Relaxed structures: Pnma BaBr2(100) on R-3c Al2O3(01-12)

1 cell of BaBr2(100) on 2 of Al2O3(01-12), with [010] along [01-1-1]; the film is strained by +3.5% and −4.3% in the plane and +0.6% along its normal. The learned potential PET-MAD placed the film on the substrate, for up to three pairs of terminations. DFT then relaxed up to 6 Å on each side of the interface, with the rest of the substrate held and the rest of the film rigid, and the same atoms of each slab alone.

The interface (40 Al, 10 Ba, 20 Br and 60 O atoms), relaxed in r2SCAN+rVV10:
130
Lattice="0 5.1145 0 -9.4981 0 0 0 0 50.4" pbc="T T F"
O -6.357 1.017 6.532
O -1.608 1.017 6.532
O -5.515 3.575 6.533
O -0.766 3.575 6.533
Al -4.884 0.123 6.94
Al -0.135 0.123 6.94
Al -6.988 2.68 6.941
Al -2.239 2.68 6.941
O -8.568 1.597 7.446
O -3.819 1.597 7.446
O -8.053 4.154 7.447
O -3.304 4.154 7.447
Al -7.141 0.474 8.221
Al -2.392 0.474 8.221
Al -9.48 3.032 8.222
Al -4.731 3.032 8.222
O -6.388 2.291 8.671
O -1.639 2.291 8.671
O -5.484 4.849 8.672
O -0.735 4.849 8.672
O -7.86 0.562 9.947
O -3.111 0.562 9.947
O -8.762 3.118 9.948
O -4.013 3.118 9.948
Al -7.122 2.348 10.334
Al -2.373 2.348 10.334
Al -4.75 4.905 10.335
Al -0.001 4.905 10.335
O -5.669 1.233 11.041
O -0.92 1.233 11.041
O -6.203 3.791 11.041
O -1.454 3.791 11.041
Al -7.124 0.119 11.749
Al -2.375 0.119 11.749
Al -4.749 2.676 11.749
Al 0 2.676 11.749
O -7.851 1.909 12.105
O -3.102 1.909 12.105
O -8.771 4.466 12.105
O -4.022 4.466 12.105
O -6.396 0.206 13.45
O -1.647 0.206 13.45
O -5.476 2.763 13.45
O -0.727 2.763 13.45
Al -7.124 1.996 13.805
Al -2.375 1.996 13.805
Al -4.749 4.553 13.805
Al 0 4.553 13.805
O -8.578 0.881 14.513
O -3.829 0.881 14.513
O -8.044 3.438 14.513
O -3.295 3.438 14.513
Al -4.749 2.323 15.221
Al 0 2.323 15.221
Al -7.124 4.881 15.221
Al -2.375 4.881 15.221
O -6.396 1.556 15.576
O -1.647 1.556 15.576
O -5.476 4.114 15.576
O -0.727 4.114 15.576
O -8.771 2.411 16.922
O -4.022 2.411 16.922
O -7.851 4.968 16.922
O -3.102 4.968 16.922
Al -7.124 1.643 17.277
Al -2.375 1.643 17.277
Al -4.749 4.201 17.277
Al 0 4.201 17.277
O -5.674 0.524 17.969
O -0.917 0.527 17.981
O -6.207 3.088 17.971
O -1.452 3.084 17.98
Al -4.744 1.961 18.662
Al 0 1.975 18.692
Al -7.128 4.527 18.694
Al -2.367 4.524 18.696
O -7.867 1.198 19.078
O -3.099 1.193 19.062
O -8.767 3.759 19.09
O -4.019 3.758 19.06
O -5.502 2.007 20.302
O -0.729 2.031 20.374
O -6.41 4.608 20.381
O -1.632 4.581 20.386
Al -7.145 1.281 20.794
Al -2.367 1.253 20.786
Al -9.481 3.854 20.824
Al -4.747 3.855 20.761
O -3.808 0.166 21.501
O -3.288 2.697 21.497
O -8.546 0.174 21.611
O -8.061 2.715 21.567
Al -4.827 1.642 21.966
Al -0.125 1.646 22.086
Al -6.998 4.191 22.177
Al -2.304 4.178 22.183
O -5.498 3.279 22.389
O -1.587 0.743 22.531
O -6.273 0.773 22.567
O -0.766 3.304 22.573
Br -3.606 3.975 24.433
Br -7.502 3.854 24.669
Ba -5.628 1.314 25.454
Ba -0.873 3.957 25.781
Br -2.572 1.403 26.659
Br -8.353 1.357 27.411
Br -5.184 3.935 27.919
Br -1.357 3.939 28.998
Ba -3.088 1.38 29.838
Ba -7.838 3.936 29.817
Br -6.112 1.38 30.725
Br -0.364 1.378 31.68
Br -3.616 3.956 32.116
Br -7.368 3.944 33.071
Ba -5.643 1.391 33.98
Ba -0.894 3.951 33.962
Br -2.619 1.388 34.871
Br -8.366 1.393 35.825
Br -5.119 3.931 36.26
Br -1.364 3.939 37.216
Ba -3.088 1.38 38.127
Ba -7.838 3.936 38.105
Br -6.104 1.377 38.975
Br -0.4 1.383 39.991
Br -3.587 3.941 40.551
Br -7.303 3.938 41.335
Ba -5.621 1.378 42.158
Ba -0.824 3.942 42.487
Br -2.751 1.386 43.564
Br -8.466 1.386 43.777

The strained slab of Pnma BaBr2(100) alone (10 Ba and 20 Br atoms), relaxed in r2SCAN+rVV10:
30
Lattice="0 5.1145 0 -9.4981 0 0 0 0 33.6" pbc="T T F"
Br -3.702 3.938 6.993
Br -7.484 3.933 7.206
Ba -5.557 1.379 8.286
Ba -0.855 3.933 8.614
Br -2.538 1.375 9.438
Br -8.321 1.372 10.22
Br -5.133 3.93 10.782
Br -1.338 3.932 11.797
Ba -7.821 3.931 12.646
Ba -3.071 1.375 12.667
Br -6.095 1.375 13.555
Br -0.347 1.373 14.509
Br -3.599 3.951 14.945
Br -7.351 3.939 15.9
Ba -5.626 1.386 16.809
Ba -0.877 3.946 16.791
Br -2.602 1.383 17.701
Br -8.349 1.387 18.655
Br -5.101 3.926 19.089
Br -1.347 3.934 20.045
Ba -7.821 3.931 20.935
Ba -3.071 1.375 20.956
Br -6.087 1.372 21.804
Br -0.383 1.378 22.82
Br -3.57 3.936 23.381
Br -7.286 3.933 24.164
Ba -5.604 1.373 24.987
Ba -0.807 3.937 25.316
Br -2.734 1.381 26.393
Br -8.449 1.381 26.607

The interface (40 Al, 10 Ba, 20 Br and 60 O atoms), relaxed in r2SCAN+rVV10:
130
Lattice="0 5.1145 0 -9.4981 0 0 0 0 51.2" pbc="T T F"
O -6.357 1.017 6.651
O -1.608 1.017 6.651
O -5.515 3.575 6.653
O -0.766 3.575 6.653
Al -4.884 0.123 7.06
Al -0.135 0.123 7.06
Al -6.988 2.68 7.06
Al -2.239 2.68 7.06
O -8.568 1.597 7.566
O -3.819 1.597 7.566
O -8.053 4.154 7.566
O -3.304 4.154 7.566
Al -7.141 0.474 8.341
Al -2.392 0.474 8.341
Al -9.48 3.032 8.342
Al -4.731 3.032 8.342
O -6.388 2.291 8.79
O -1.639 2.291 8.79
O -5.484 4.849 8.791
O -0.735 4.849 8.791
O -7.86 0.562 10.067
O -3.111 0.562 10.067
O -8.762 3.118 10.067
O -4.013 3.118 10.067
Al -7.122 2.348 10.453
Al -2.373 2.348 10.453
Al -4.75 4.905 10.454
Al -0.001 4.905 10.454
O -5.669 1.233 11.161
O -0.92 1.233 11.161
O -6.203 3.791 11.161
O -1.454 3.791 11.161
Al -7.124 0.119 11.869
Al -2.375 0.119 11.869
Al -4.749 2.676 11.869
Al 0 2.676 11.869
O -7.851 1.909 12.224
O -3.102 1.909 12.224
O -8.771 4.466 12.224
O -4.022 4.466 12.224
O -6.396 0.206 13.569
O -1.647 0.206 13.569
O -5.476 2.763 13.569
O -0.727 2.763 13.569
Al -7.124 1.996 13.925
Al -2.375 1.996 13.925
Al -4.749 4.553 13.925
Al 0 4.553 13.925
O -8.578 0.881 14.633
O -3.829 0.881 14.633
O -8.044 3.438 14.633
O -3.295 3.438 14.633
Al -4.749 2.323 15.341
Al 0 2.323 15.341
Al -7.124 4.881 15.341
Al -2.375 4.881 15.341
O -6.396 1.556 15.696
O -1.647 1.556 15.696
O -5.476 4.114 15.696
O -0.727 4.114 15.696
O -8.771 2.411 17.041
O -4.022 2.411 17.041
O -7.851 4.968 17.041
O -3.102 4.968 17.041
Al -7.124 1.643 17.396
Al -2.375 1.643 17.396
Al -4.749 4.201 17.396
Al 0 4.201 17.396
O -5.672 0.524 18.094
O -0.918 0.53 18.094
O -6.205 3.087 18.091
O -1.452 3.081 18.096
Al -9.495 1.971 18.82
Al -4.754 1.965 18.792
Al -7.127 4.528 18.817
Al -2.372 4.524 18.79
O -7.865 1.196 19.204
O -3.101 1.202 19.182
O -8.759 3.75 19.199
O -4.02 3.759 19.181
O -5.511 2.02 20.445
O -1.608 4.579 20.444
O -0.709 2.045 20.522
O -6.42 4.587 20.504
Al -7.17 1.268 20.945
Al -2.36 1.297 20.886
Al -9.447 3.829 20.933
Al -4.776 3.846 20.88
O -3.833 0.157 21.61
O -3.297 2.715 21.614
O -8.568 0.156 21.709
O -8.069 2.726 21.734
Al -4.851 1.639 22.126
Al -2.294 4.202 22.096
Al -0.133 1.622 22.333
Al -6.986 4.188 22.329
O -1.685 0.741 22.576
O -5.445 3.304 22.568
O -6.306 0.769 22.653
O -0.854 3.335 22.709
Br -9.068 1.243 24.687
Br -7.198 3.803 24.947
Ba -1.046 3.798 25.512
Ba -6.064 1.241 26.124
Br -2.956 1.242 26.275
Br -8.584 1.233 28.074
Br -5.261 3.798 28.263
Br -1.601 3.793 28.941
Ba -8.019 3.792 30.04
Ba -3.27 1.236 30.061
Br -6.293 1.236 30.949
Br -0.546 1.233 31.904
Br -3.797 3.812 32.34
Br -7.549 3.8 33.294
Ba -5.825 1.247 34.204
Ba -1.075 3.807 34.185
Br -2.8 1.244 35.095
Br -8.547 1.248 36.049
Br -5.3 3.787 36.484
Br -1.545 3.795 37.439
Ba -8.019 3.792 38.329
Ba -3.27 1.236 38.35
Br -6.292 1.234 39.326
Br -0.545 1.239 40.122
Br -3.831 3.794 40.577
Br -7.602 3.791 41.715
Ba -1.185 3.793 42.29
Ba -5.516 1.232 42.672
Br -2.302 1.236 43.736
Br -5.183 3.791 44.493

The strained slab of Pnma BaBr2(100) alone (10 Ba and 20 Br atoms), relaxed in r2SCAN+rVV10:
30
Lattice="0 5.1145 0 -9.4981 0 0 0 0 33.6" pbc="T T F"
Br -0.433 1.235 6.553
Br -7.081 3.791 7.286
Ba -0.756 3.793 8.356
Ba -5.976 1.233 8.706
Br -2.898 1.234 9.271
Br -8.619 1.232 10.434
Br -5.325 3.79 10.88
Br -1.571 3.791 11.673
Ba -8.045 3.789 12.645
Ba -3.295 1.234 12.666
Br -6.319 1.234 13.554
Br -0.571 1.231 14.509
Br -3.822 3.81 14.945
Br -7.574 3.798 15.9
Ba -5.85 1.244 16.809
Ba -1.101 3.805 16.791
Br -2.826 1.242 17.7
Br -8.572 1.246 18.654
Br -5.325 3.784 19.089
Br -1.57 3.793 20.044
Ba -8.045 3.789 20.934
Ba -3.295 1.234 20.955
Br -6.318 1.231 21.931
Br -0.571 1.236 22.727
Br -3.857 3.792 23.182
Br -7.627 3.789 24.32
Ba -1.21 3.791 24.895
Ba -5.542 1.23 25.277
Br -2.328 1.234 26.341
Br -5.208 3.789 27.099
